Relaxed structures from a DFT study of interstitial S inside the layer in free-standing monolayer MoS2 (2H) under 4% biaxial tension

They can include metastable forms and reference structures, such as a clean host or a free molecule. Learned potentials proposed many of the starting structures, and made any amorphous part.

A slab (Mo36S73, charge +1, net moment 1 μB), relaxed in HSE06:
109
Lattice="19.6581 0 0 -9.829 17.0244 0 0 0 19" pbc="T T F"
S 3.284 1.927 7.95
S 6.559 1.898 7.912
S 9.827 1.896 7.898
S 13.095 1.898 7.912
S 16.369 1.927 7.95
S -0.002 1.996 7.937
S 4.917 4.744 7.904
S 8.191 4.729 7.898
S 11.462 4.729 7.898
S 14.737 4.744 7.904
S -1.645 4.762 7.924
S 1.64 4.762 7.924
S -3.272 7.572 7.904
S -0.002 7.578 7.905
S 3.268 7.571 7.904
S 6.541 7.557 7.904
S 9.827 7.558 7.912
S 13.112 7.557 7.904
S -4.891 10.386 7.924
S -1.632 10.4 7.905
S 1.627 10.4 7.905
S 4.887 10.385 7.924
S 8.164 10.379 7.95
S 11.49 10.379 7.95
S -6.466 13.191 7.936
S -3.249 13.23 7.924
S -0.002 13.235 7.904
S 3.244 13.23 7.924
S 6.461 13.191 7.937
S -4.882 16.072 7.95
S -1.626 16.077 7.904
S 1.622 16.077 7.904
S 4.878 16.071 7.95
S 9.827 13.168 8.087
S -8.129 16.117 8.087
S 8.124 16.117 8.088
Mo 6.591 0.002 9.428
Mo 9.827 0.005 9.413
Mo 13.062 0.002 9.428
Mo 8.197 2.844 9.411
Mo 11.456 2.844 9.411
Mo 4.933 2.874 9.428
Mo 14.72 2.874 9.428
Mo -3.288 5.699 9.423
Mo -0.002 5.713 9.431
Mo 3.283 5.698 9.423
Mo 6.554 5.674 9.413
Mo 9.827 5.666 9.411
Mo 13.1 5.674 9.413
Mo -4.902 8.494 9.423
Mo -1.635 8.517 9.419
Mo 1.63 8.517 9.419
Mo 4.897 8.494 9.423
Mo 8.169 8.478 9.428
Mo 11.484 8.478 9.428
Mo -3.247 11.333 9.431
Mo -0.002 11.345 9.419
Mo 3.242 11.333 9.431
Mo -1.616 14.185 9.423
Mo 1.612 14.185 9.423
Mo 3.384 0.065 9.483
Mo 16.27 0.065 9.483
Mo -1.64 2.911 9.467
Mo 1.635 2.911 9.467
Mo 9.827 11.224 9.483
Mo -6.492 11.316 9.467
Mo 6.487 11.315 9.467
Mo -4.855 14.152 9.467
Mo 4.85 14.151 9.467
Mo -0.002 0.309 9.589
Mo -7.927 14.035 9.588
Mo 7.923 14.034 9.589
S 9.827 15.134 9.988
S 6.577 1.908 10.929
S 9.827 1.899 10.923
S 13.077 1.908 10.929
S 8.194 4.727 10.923
S 11.459 4.727 10.923
S 4.928 4.755 10.935
S 14.725 4.755 10.935
S 6.537 7.542 10.935
S 9.827 7.537 10.929
S 13.117 7.542 10.935
S -3.271 7.572 10.936
S -0.002 7.59 10.94
S 3.266 7.572 10.936
S -1.622 10.395 10.94
S 1.617 10.394 10.94
S -0.002 13.234 10.936
S -1.611 16.081 10.935
S 1.607 16.081 10.935
S 3.325 1.974 10.964
S 16.329 1.974 10.964
S -1.656 4.803 10.952
S 1.651 4.803 10.952
S 8.144 10.321 10.964
S 11.509 10.321 10.964
S -4.862 10.355 10.952
S 4.857 10.355 10.952
S -3.208 13.22 10.952
S 3.203 13.22 10.952
S -4.822 16.084 10.964
S 4.817 16.084 10.964
S -0.002 2.124 11.074
S 9.827 12.938 11.102
S -6.355 13.127 11.073
S 6.35 13.127 11.074
S -7.93 16.233 11.102
S 7.925 16.233 11.102

A slab (Mo36S73, charge +1, net moment 1 μB), relaxed in HSE06:
109
Lattice="19.6581 0 0 -9.829 17.0244 0 0 0 19" pbc="T T F"
S 3.288 1.925 7.949
S 6.563 1.895 7.912
S 9.831 1.894 7.898
S 13.099 1.895 7.912
S 16.374 1.925 7.949
S 0.002 1.995 7.936
S 4.921 4.741 7.903
S 8.195 4.726 7.898
S 11.466 4.726 7.898
S 14.741 4.741 7.903
S -1.641 4.76 7.923
S 1.644 4.76 7.923
S -3.268 7.569 7.903
S 0.002 7.576 7.904
S 3.272 7.569 7.903
S 6.545 7.554 7.903
S 9.831 7.556 7.912
S 13.116 7.554 7.903
S -4.887 10.383 7.923
S -1.627 10.398 7.904
S 1.631 10.398 7.904
S 4.891 10.383 7.923
S 8.168 10.377 7.949
S 11.494 10.377 7.949
S -6.461 13.188 7.936
S -3.244 13.228 7.923
S 0.002 13.233 7.903
S 3.248 13.228 7.924
S 6.465 13.188 7.936
S -4.878 16.069 7.949
S -1.622 16.075 7.904
S 1.626 16.075 7.904
S 4.882 16.069 7.949
S 9.831 13.167 8.087
S -8.126 16.114 8.088
S 8.129 16.114 8.088
Mo 6.595 0 9.428
Mo 9.831 0.003 9.413
Mo 13.067 0 9.428
Mo 8.201 2.841 9.411
Mo 11.46 2.841 9.411
Mo 4.937 2.871 9.428
Mo 14.724 2.871 9.428
Mo -3.284 5.696 9.422
Mo 0.002 5.711 9.43
Mo 3.288 5.696 9.422
Mo 6.558 5.672 9.413
Mo 9.831 5.664 9.411
Mo 13.104 5.672 9.413
Mo -4.898 8.492 9.422
Mo -1.631 8.514 9.419
Mo 1.635 8.514 9.419
Mo 4.902 8.492 9.422
Mo 8.173 8.475 9.428
Mo 11.489 8.475 9.428
Mo -3.243 11.33 9.43
Mo 0.002 11.342 9.419
Mo 3.247 11.33 9.43
Mo -1.612 14.183 9.422
Mo 1.616 14.183 9.422
Mo 3.388 0.062 9.483
Mo 16.274 0.062 9.483
Mo -1.635 2.909 9.466
Mo 1.639 2.909 9.466
Mo 9.831 11.222 9.483
Mo -6.487 11.313 9.466
Mo 6.491 11.313 9.466
Mo -4.85 14.149 9.466
Mo 4.854 14.149 9.466
Mo 0.002 0.307 9.588
Mo -7.923 14.031 9.588
Mo 7.927 14.031 9.588
S 9.831 15.132 9.988
S 6.581 1.906 10.929
S 9.831 1.897 10.923
S 13.081 1.905 10.929
S 8.198 4.725 10.923
S 11.463 4.725 10.923
S 4.932 4.752 10.934
S 14.73 4.752 10.934
S 6.541 7.539 10.934
S 9.831 7.535 10.929
S 13.12 7.539 10.934
S -3.267 7.57 10.936
S 0.002 7.587 10.939
S 3.271 7.57 10.936
S -1.618 10.392 10.939
S 1.621 10.392 10.939
S 0.002 13.232 10.936
S -1.607 16.079 10.934
S 1.611 16.079 10.934
S 3.329 1.971 10.963
S 16.333 1.971 10.963
S -1.652 4.801 10.952
S 1.656 4.801 10.952
S 8.148 10.319 10.963
S 11.513 10.319 10.963
S -4.857 10.353 10.952
S 4.861 10.353 10.952
S -3.204 13.217 10.952
S 3.207 13.217 10.952
S -4.818 16.081 10.963
S 4.822 16.081 10.963
S 0.002 2.122 11.073
S 9.831 12.936 11.102
S -6.351 13.125 11.073
S 6.355 13.125 11.073
S -7.926 16.23 11.101
S 7.93 16.23 11.101

A slab (Mo36S73), relaxed in HSE06:
109
Lattice="19.6581 0 0 -9.829 17.0244 0 0 0 19" pbc="T T F"
S -7.731 15.813 7.662
S -1.638 4.987 7.949
S 4.691 15.95 7.949
S 3.236 1.87 8.045
S 6.561 1.892 8.009
S 9.843 1.896 8.009
S 13.143 1.886 8.015
S -0.017 2.178 8
S 4.921 4.724 8.016
S 8.203 4.726 8.007
S 11.482 4.72 8.007
S 14.767 4.699 8.015
S 1.654 4.86 8.001
S -3.289 7.628 8
S 3.293 7.598 8.002
S 6.567 7.558 8.009
S 9.838 7.557 8.007
S 13.109 7.552 8.009
S 0.016 7.669 7.993
S -4.891 10.385 7.999
S -1.629 10.419 7.996
S 1.626 10.41 7.995
S 4.895 10.374 8.002
S 8.198 10.401 8.017
S 11.471 10.396 8.009
S -6.438 13.159 8.01
S -3.212 13.204 7.989
S -0.009 13.226 7.996
S 3.195 13.176 7.993
S 6.447 13.162 8.001
S 9.827 13.287 8.045
S -4.786 16.02 8.01
S 7.934 15.95 8
S -1.611 16.067 7.999
S 1.579 16.058 8
S 16.567 1.785 8.075
Mo 18.416 0.717 9.52
Mo 4.913 2.821 9.516
Mo 8.204 2.839 9.517
Mo 11.491 2.831 9.516
Mo 14.807 2.8 9.516
Mo 1.644 3.007 9.517
Mo -1.587 3.231 9.517
Mo 3.295 5.731 9.518
Mo 6.567 5.668 9.517
Mo 9.843 5.667 9.517
Mo 13.122 5.657 9.516
Mo -3.286 5.764 9.517
Mo 0.005 5.831 9.518
Mo -4.915 8.523 9.517
Mo 4.922 8.508 9.518
Mo 8.203 8.503 9.517
Mo 11.472 8.5 9.517
Mo -1.634 8.563 9.518
Mo 1.65 8.556 9.518
Mo -6.511 11.3 9.517
Mo -3.25 11.339 9.518
Mo 3.244 11.317 9.518
Mo 6.513 11.306 9.518
Mo -0.003 11.351 9.519
Mo 9.842 11.359 9.516
Mo -4.805 14.124 9.517
Mo 4.782 14.105 9.518
Mo 8.046 14.097 9.517
Mo -8.016 14.171 9.51
Mo -1.616 14.17 9.518
Mo 1.596 14.157 9.518
S -8.815 16.438 9.52
Mo 6.237 16.783 9.517
Mo -6.452 16.881 9.51
Mo -3.213 17.013 9.517
Mo -0.01 17.02 9.517
Mo 3.194 16.988 9.517
S 16.564 1.786 10.959
S 3.236 1.866 10.982
S 6.56 1.893 11.024
S 9.843 1.896 11.024
S 13.143 1.886 11.017
S -0.02 2.181 11.038
S 4.921 4.722 11.018
S 8.204 4.726 11.027
S 11.483 4.72 11.026
S 14.767 4.699 11.017
S 1.654 4.859 11.033
S -3.289 7.627 11.035
S 3.293 7.597 11.035
S 6.568 7.558 11.027
S 9.838 7.557 11.027
S 13.108 7.551 11.024
S 0.015 7.669 11.043
S -4.892 10.385 11.036
S -1.63 10.418 11.041
S 1.627 10.41 11.042
S 4.896 10.374 11.035
S 8.2 10.401 11.018
S 11.47 10.397 11.024
S -6.443 13.162 11.02
S -3.213 13.205 11.047
S -0.009 13.226 11.041
S 3.195 13.177 11.043
S 6.448 13.162 11.034
S 9.831 13.289 10.982
S -4.791 16.023 11.02
S 7.929 15.951 11.038
S -1.611 16.068 11.036
S 1.579 16.059 11.035
S -1.64 4.987 11.084
S 4.69 15.951 11.084
S -7.767 15.834 11.338

A slab (Mo36S73), relaxed in HSE06:
109
Lattice="19.6581 0 0 -9.829 17.0244 0 0 0 19" pbc="T T F"
S 9.83 1.889 7.84
S 8.189 4.73 7.84
S 11.47 4.73 7.84
S 3.267 1.921 7.934
S 6.554 1.892 7.863
S 13.105 1.892 7.864
S 16.391 1.922 7.935
S -1.631 4.735 7.914
S 1.631 4.735 7.913
S 4.907 4.746 7.859
S 14.751 4.746 7.86
S -3.266 7.573 7.874
S 0 7.57 7.881
S 3.266 7.572 7.873
S 6.534 7.564 7.859
S 9.829 7.565 7.864
S 13.124 7.564 7.86
S -4.906 10.407 7.914
S -1.635 10.402 7.881
S 1.635 10.402 7.881
S 4.906 10.407 7.913
S 8.161 10.398 7.934
S 11.498 10.397 7.935
S -3.275 13.232 7.914
S 0 13.229 7.873
S 3.274 13.232 7.913
S -4.893 16.055 7.934
S -1.627 16.063 7.859
S 1.627 16.063 7.86
S 4.894 16.056 7.934
S -0.001 1.908 8.004
S -6.538 13.232 8.004
S 6.538 13.233 8.004
S 9.831 13.232 8.217
S -8.181 16.083 8.217
S 8.184 16.083 8.219
Mo 6.602 -0.001 9.386
Mo 9.829 0 9.362
Mo 13.057 -0.001 9.387
Mo 8.2 2.843 9.352
Mo 11.458 2.843 9.352
Mo 4.938 2.881 9.386
Mo 14.72 2.881 9.387
Mo -3.283 5.697 9.392
Mo 0 5.707 9.413
Mo 3.283 5.696 9.39
Mo 6.553 5.675 9.361
Mo 9.829 5.664 9.352
Mo 13.105 5.675 9.362
Mo -4.899 8.496 9.392
Mo -1.632 8.516 9.392
Mo 1.632 8.515 9.391
Mo 4.899 8.495 9.39
Mo 8.165 8.47 9.386
Mo 11.493 8.47 9.387
Mo -3.248 11.333 9.414
Mo 0 11.343 9.391
Mo 3.248 11.333 9.413
Mo -1.616 14.182 9.391
Mo 1.616 14.182 9.391
Mo 3.419 0.082 9.484
Mo 16.239 0.083 9.485
Mo -1.636 2.9 9.479
Mo 1.636 2.9 9.478
Mo 9.829 11.184 9.484
Mo -6.497 11.32 9.479
Mo 6.498 11.32 9.477
Mo -4.861 14.154 9.478
Mo 4.861 14.154 9.478
Mo 0.002 0.267 9.733
Mo -7.958 14.054 9.733
Mo 7.961 14.053 9.733
S 9.831 15.132 10.54
S 6.59 1.913 10.877
S 9.829 1.901 10.863
S 13.069 1.913 10.878
S 8.199 4.724 10.862
S 11.459 4.724 10.863
S -1.658 4.81 10.938
S 1.659 4.81 10.937
S 4.938 4.759 10.891
S 14.72 4.759 10.892
S 6.538 7.531 10.891
S 9.828 7.524 10.877
S 13.119 7.531 10.892
S -3.27 7.57 10.905
S 0 7.59 10.914
S 3.27 7.57 10.903
S -4.854 10.346 10.938
S 4.854 10.346 10.936
S -1.617 10.392 10.914
S 1.618 10.392 10.913
S -3.196 13.218 10.937
S 0 13.234 10.904
S 3.196 13.218 10.937
S -1.6 16.084 10.892
S 1.6 16.084 10.892
S 3.361 1.996 10.951
S 16.298 1.996 10.952
S 8.143 10.279 10.951
S 11.515 10.278 10.952
S -4.782 16.1 10.952
S 4.783 16.099 10.952
S 0.001 2.146 11.122
S -6.332 13.114 11.123
S 6.333 13.113 11.121
S 9.828 12.801 11.16
S -7.81 16.299 11.159
S 7.81 16.298 11.16

A slab (Mo36S73, charge -1, net moment 1 μB), relaxed in HSE06:
109
Lattice="19.6581 0 0 -9.829 17.0244 0 0 0 19" pbc="T T F"
S 9.827 1.89 7.844
S 8.187 4.733 7.843
S 11.467 4.733 7.843
S 3.264 1.929 7.936
S 6.55 1.895 7.867
S 13.104 1.895 7.867
S 16.389 1.929 7.935
S -1.631 4.735 7.92
S 1.627 4.735 7.92
S 4.905 4.75 7.863
S 14.749 4.75 7.863
S -3.269 7.575 7.881
S -0.002 7.57 7.89
S 3.264 7.575 7.881
S 6.53 7.567 7.863
S 9.827 7.567 7.866
S 13.123 7.567 7.863
S -4.91 10.408 7.922
S -1.637 10.404 7.89
S 1.632 10.404 7.89
S 4.906 10.408 7.922
S 8.157 10.398 7.936
S 11.497 10.398 7.936
S -3.281 13.235 7.924
S -0.002 13.228 7.883
S 3.276 13.235 7.923
S -4.897 16.057 7.94
S -1.629 16.065 7.866
S 1.624 16.065 7.865
S 4.893 16.057 7.939
S -0.002 1.901 8.015
S -6.54 13.234 8.01
S 6.535 13.234 8.01
S 9.827 13.227 8.218
S -8.188 16.08 8.23
S 8.184 16.08 8.23
Mo 6.599 0.003 9.388
Mo 9.827 0.002 9.363
Mo 13.055 0.003 9.387
Mo 8.198 2.846 9.353
Mo 11.455 2.846 9.353
Mo 4.936 2.886 9.387
Mo 14.718 2.886 9.387
Mo -3.286 5.697 9.395
Mo -0.002 5.707 9.418
Mo 3.281 5.696 9.395
Mo 6.551 5.678 9.362
Mo 9.827 5.667 9.352
Mo 13.103 5.678 9.362
Mo -4.904 8.497 9.395
Mo -1.634 8.516 9.397
Mo 1.63 8.516 9.397
Mo 4.899 8.497 9.395
Mo 8.163 8.471 9.388
Mo 11.49 8.471 9.388
Mo -3.251 11.335 9.419
Mo -0.002 11.343 9.397
Mo 3.247 11.335 9.419
Mo -1.62 14.184 9.396
Mo 1.616 14.184 9.396
Mo 3.419 0.095 9.483
Mo 16.234 0.095 9.483
Mo -1.641 2.899 9.482
Mo 1.637 2.899 9.482
Mo 9.827 11.177 9.483
Mo -6.506 11.321 9.484
Mo 6.501 11.321 9.483
Mo -4.869 14.156 9.483
Mo 4.864 14.156 9.483
Mo -0.002 0.26 9.744
Mo -7.973 14.045 9.742
Mo 7.968 14.045 9.741
S 9.826 15.124 10.557
S 6.587 1.917 10.875
S 9.827 1.903 10.861
S 13.067 1.917 10.875
S 8.197 4.728 10.861
S 11.456 4.727 10.861
S -1.66 4.81 10.939
S 1.656 4.81 10.939
S 4.938 4.761 10.891
S 14.716 4.761 10.891
S 6.537 7.532 10.892
S 9.827 7.524 10.876
S 13.116 7.532 10.892
S -3.274 7.571 10.905
S -0.002 7.59 10.916
S 3.27 7.571 10.905
S -4.859 10.345 10.939
S 4.855 10.345 10.938
S -1.619 10.393 10.917
S 1.615 10.393 10.917
S -3.202 13.222 10.938
S -0.002 13.235 10.905
S 3.197 13.222 10.938
S -1.603 16.088 10.891
S 1.598 16.088 10.891
S 4.783 16.104 10.95
S 3.361 2.002 10.952
S 16.292 2.002 10.952
S 8.142 10.278 10.953
S 11.511 10.278 10.953
S -4.787 16.104 10.95
S -0.002 2.145 11.125
S -6.338 13.114 11.126
S 6.333 13.114 11.126
S 9.826 12.797 11.157
S -7.813 16.303 11.157
S 7.808 16.304 11.157

A slab (Mo36S73, charge -2, net moment 2 μB), relaxed in HSE06:
109
Lattice="19.6581 0 0 -9.829 17.0244 0 0 0 19" pbc="T T F"
S -7.593 15.733 7.652
S 6.554 1.887 8.022
S 9.838 1.905 8.023
S 13.126 1.905 8.046
S 4.905 4.72 8.016
S 8.195 4.727 8.014
S 11.476 4.724 8.032
S 14.742 4.704 8.046
S -1.658 4.907 7.974
S 1.632 4.854 7.991
S -3.293 7.606 7.999
S -0.003 7.647 7.977
S 3.278 7.604 7.974
S 6.561 7.561 7.994
S 9.832 7.563 8.014
S 13.098 7.551 8.023
S -4.886 10.376 8.002
S -1.629 10.409 7.981
S 1.622 10.413 7.968
S 4.883 10.383 7.974
S 8.194 10.417 8.016
S 11.472 10.405 8.023
S -6.415 13.144 8.029
S -3.194 13.194 7.987
S 0 13.23 7.981
S 3.205 13.204 7.977
S 6.441 13.184 7.992
S -4.762 16.007 8.029
S 4.75 16.006 7.974
S -1.6 16.068 8.002
S 1.596 16.073 7.999
S 3.211 1.84 8.085
S 16.418 1.871 8.126
S 9.841 13.323 8.085
S -0.048 2.036 8.173
S 8.042 16.048 8.173
Mo 4.905 2.822 9.523
Mo 8.194 2.842 9.525
Mo 11.471 2.838 9.542
Mo 6.551 5.677 9.509
Mo 9.829 5.674 9.526
Mo 13.107 5.671 9.542
Mo -3.295 5.752 9.526
Mo -0.012 5.816 9.514
Mo 3.278 5.751 9.501
Mo -4.913 8.515 9.519
Mo 4.906 8.517 9.489
Mo 8.188 8.512 9.509
Mo 11.465 8.507 9.525
Mo -1.636 8.555 9.503
Mo 1.639 8.556 9.49
Mo -6.495 11.288 9.53
Mo -3.235 11.325 9.511
Mo 0.002 11.349 9.496
Mo 3.239 11.327 9.49
Mo 6.487 11.31 9.501
Mo 9.837 11.365 9.523
Mo -4.772 14.105 9.525
Mo 4.786 14.127 9.514
Mo -7.969 14.171 9.528
Mo -1.597 14.163 9.511
Mo 1.603 14.163 9.503
Mo -6.428 16.84 9.528
Mo -3.194 17.005 9.529
Mo -0.002 17.022 9.519
Mo 3.199 17.002 9.526
Mo 14.766 2.824 9.563
Mo 1.654 3.065 9.564
Mo -1.619 3.166 9.575
Mo 8.002 14.059 9.564
Mo 6.278 16.843 9.575
S -8.832 16.449 9.765
Mo 18.6 0.611 9.886
S 3.239 1.839 10.987
S 16.526 1.808 11.039
S 6.554 1.896 11.028
S 9.825 1.893 11.034
S 13.108 1.881 11.049
S 4.901 4.739 11.003
S 8.181 4.736 11.025
S 11.462 4.732 11.043
S 14.754 4.732 11.049
S -3.281 7.623 11.029
S 3.281 7.617 11.007
S 6.545 7.57 11.007
S 9.818 7.571 11.025
S 13.102 7.568 11.035
S 0.008 7.666 11.023
S -4.871 10.374 11.034
S -1.615 10.408 11.023
S 1.627 10.41 11.012
S 4.873 10.374 11.007
S 8.176 10.41 11.004
S 11.464 10.4 11.028
S -6.403 13.134 11.032
S -3.179 13.185 11.045
S 0.007 13.219 11.023
S 3.194 13.184 11.023
S 9.856 13.299 10.987
S -4.747 16.002 11.032
S -1.591 16.056 11.034
S 1.587 16.054 11.029
S 1.657 4.922 11.051
S -1.654 4.97 11.088
S 6.395 13.128 11.051
S 4.698 15.972 11.088
S 0.016 2.317 11.196
S 7.83 15.852 11.196
S -7.695 15.792 11.348

A slab (Mo36S73, charge +2), relaxed in rev-vdW-DF2:
109
Lattice="19.7809 0 0 -9.8905 17.1308 0 0 0 19" pbc="T T F"
S -0.001 2.08 7.906
S -6.442 13.235 7.905
S 6.438 13.234 7.905
S 3.322 1.95 7.974
S 6.61 1.913 7.973
S 9.889 1.909 7.969
S 13.168 1.913 7.972
S 16.456 1.95 7.973
S -1.664 4.81 7.968
S 1.661 4.81 7.968
S 4.957 4.772 7.968
S 8.246 4.754 7.969
S 11.532 4.754 7.968
S 14.82 4.772 7.967
S -3.295 7.615 7.966
S -0.002 7.628 7.966
S 3.292 7.615 7.966
S 6.587 7.594 7.967
S 9.889 7.592 7.972
S 13.191 7.594 7.967
S -4.908 10.43 7.968
S 4.905 10.429 7.968
S 8.213 10.421 7.973
S 11.565 10.421 7.973
S -1.637 10.461 7.966
S 1.634 10.461 7.966
S 9.888 13.182 7.962
S -3.246 13.309 7.968
S -0.002 13.319 7.966
S 3.242 13.309 7.968
S -8.121 16.25 7.963
S -4.892 16.178 7.974
S -1.631 16.183 7.968
S 1.628 16.183 7.967
S 4.889 16.178 7.973
S 8.119 16.249 7.962
Mo 6.626 0.004 9.501
Mo 9.889 0.008 9.502
Mo 13.152 0.004 9.501
Mo 3.384 0.05 9.5
Mo 16.394 0.05 9.499
Mo -0.002 0.333 9.499
Mo -1.653 2.924 9.501
Mo 1.65 2.924 9.501
Mo 4.965 2.881 9.502
Mo 8.25 2.86 9.502
Mo 11.528 2.86 9.502
Mo 14.813 2.881 9.501
Mo -0.001 5.742 9.502
Mo 3.309 5.729 9.502
Mo 6.6 5.705 9.502
Mo 9.889 5.699 9.502
Mo 13.178 5.705 9.502
Mo 16.469 5.729 9.502
Mo 4.934 8.543 9.502
Mo 8.228 8.533 9.501
Mo 11.55 8.533 9.501
Mo 14.844 8.543 9.502
Mo -1.647 8.566 9.502
Mo 1.644 8.566 9.502
Mo 9.889 11.317 9.499
Mo -6.536 11.383 9.5
Mo -3.27 11.404 9.502
Mo -0.002 11.416 9.502
Mo 3.267 11.403 9.502
Mo 6.533 11.382 9.5
Mo -7.956 14.108 9.499
Mo 7.952 14.109 9.498
Mo -4.885 14.242 9.5
Mo 4.882 14.242 9.5
Mo -1.627 14.277 9.502
Mo 1.623 14.277 9.502
S 9.888 15.227 9.499
S 3.322 1.949 11.028
S 6.609 1.912 11.031
S 9.889 1.909 11.036
S 13.169 1.912 11.031
S 16.456 1.949 11.027
S -1.664 4.809 11.035
S 1.661 4.809 11.036
S 4.957 4.771 11.037
S 8.246 4.754 11.036
S 11.532 4.754 11.036
S 14.821 4.771 11.036
S -3.295 7.615 11.038
S -0.002 7.627 11.039
S 3.292 7.615 11.038
S 6.587 7.594 11.036
S 9.889 7.593 11.03
S 13.19 7.594 11.036
S -4.909 10.43 11.035
S 4.906 10.43 11.035
S 8.213 10.422 11.027
S 11.564 10.422 11.027
S -1.638 10.461 11.039
S 1.634 10.461 11.039
S 9.888 13.182 11.035
S -3.247 13.309 11.035
S -0.002 13.319 11.038
S 3.244 13.309 11.035
S -8.121 16.249 11.036
S -4.893 16.178 11.027
S -1.631 16.183 11.037
S 1.629 16.183 11.036
S 4.891 16.178 11.027
S 8.117 16.249 11.035
S -0.001 2.079 11.095
S -6.443 13.235 11.094
S 6.439 13.235 11.094

A slab (Mo36S73, charge +1, net moment 1 μB), relaxed in rev-vdW-DF2:
109
Lattice="19.7809 0 0 -9.8905 17.1308 0 0 0 19" pbc="T T F"
S 3.305 1.935 7.921
S 6.601 1.908 7.877
S 9.89 1.906 7.861
S 13.18 1.908 7.877
S 16.477 1.935 7.921
S 0 1.991 7.917
S -1.652 4.785 7.893
S 1.652 4.785 7.893
S 4.95 4.771 7.868
S 8.245 4.757 7.861
S 11.536 4.757 7.861
S 14.831 4.771 7.868
S -3.291 7.617 7.868
S 0 7.622 7.87
S 3.291 7.617 7.868
S 6.585 7.603 7.868
S 9.891 7.605 7.877
S 13.196 7.603 7.868
S 8.218 10.446 7.921
S 11.563 10.446 7.921
S -4.924 10.452 7.892
S -1.641 10.465 7.87
S 1.641 10.465 7.87
S 4.924 10.452 7.892
S -6.518 13.28 7.917
S -3.272 13.314 7.892
S 0 13.317 7.868
S 3.272 13.314 7.892
S 6.518 13.28 7.916
S -4.914 16.17 7.921
S -1.635 16.177 7.868
S 1.635 16.177 7.868
S 4.914 16.17 7.921
S 9.891 13.261 8.083
S -8.187 16.211 8.084
S 8.188 16.211 8.084
Mo 6.636 0.003 9.413
Mo 9.89 0.005 9.396
Mo 13.145 0.003 9.413
Mo 4.969 2.891 9.413
Mo 8.251 2.86 9.394
Mo 11.53 2.86 9.394
Mo 14.812 2.891 9.413
Mo -3.308 5.732 9.406
Mo 0 5.744 9.417
Mo 3.308 5.732 9.406
Mo 6.598 5.708 9.396
Mo 9.891 5.7 9.394
Mo 13.183 5.708 9.396
Mo -4.932 8.545 9.406
Mo 4.932 8.545 9.406
Mo 8.223 8.527 9.413
Mo 11.558 8.527 9.413
Mo -1.644 8.568 9.403
Mo 1.644 8.568 9.403
Mo -3.268 11.404 9.416
Mo 0 11.415 9.403
Mo 3.268 11.404 9.416
Mo -1.624 14.274 9.406
Mo 1.624 14.274 9.406
Mo 3.414 0.067 9.48
Mo 16.367 0.067 9.48
Mo -1.65 2.925 9.459
Mo 1.65 2.925 9.459
Mo 9.89 11.286 9.479
Mo -6.534 11.384 9.459
Mo 6.534 11.384 9.459
Mo -4.884 14.242 9.459
Mo 4.884 14.242 9.459
Mo 0 0.309 9.604
Mo -7.974 14.121 9.604
Mo 7.975 14.121 9.603
S 9.89 15.228 10.059
S 6.622 1.92 10.933
S 9.89 1.91 10.925
S 13.159 1.92 10.932
S 4.963 4.785 10.938
S 8.248 4.755 10.925
S 11.533 4.755 10.925
S 14.818 4.784 10.938
S -3.29 7.618 10.939
S 0 7.635 10.942
S 3.29 7.618 10.939
S 6.58 7.585 10.938
S 9.89 7.581 10.933
S 13.201 7.585 10.938
S -1.63 10.458 10.942
S 1.63 10.458 10.942
S 0 13.316 10.939
S -1.617 16.181 10.938
S 1.617 16.181 10.937
S 3.353 1.993 10.975
S 16.429 1.993 10.975
S -1.666 4.834 10.958
S 1.666 4.834 10.958
S -4.889 10.416 10.958
S 4.889 10.416 10.957
S 8.193 10.376 10.975
S 11.588 10.376 10.975
S -3.223 13.302 10.958
S 3.223 13.302 10.958
S -4.84 16.182 10.975
S 4.84 16.182 10.975
S 0 2.141 11.092
S 9.89 12.984 11.139
S -6.388 13.205 11.092
S 6.388 13.205 11.092
S -7.948 16.349 11.139
S 7.948 16.349 11.139
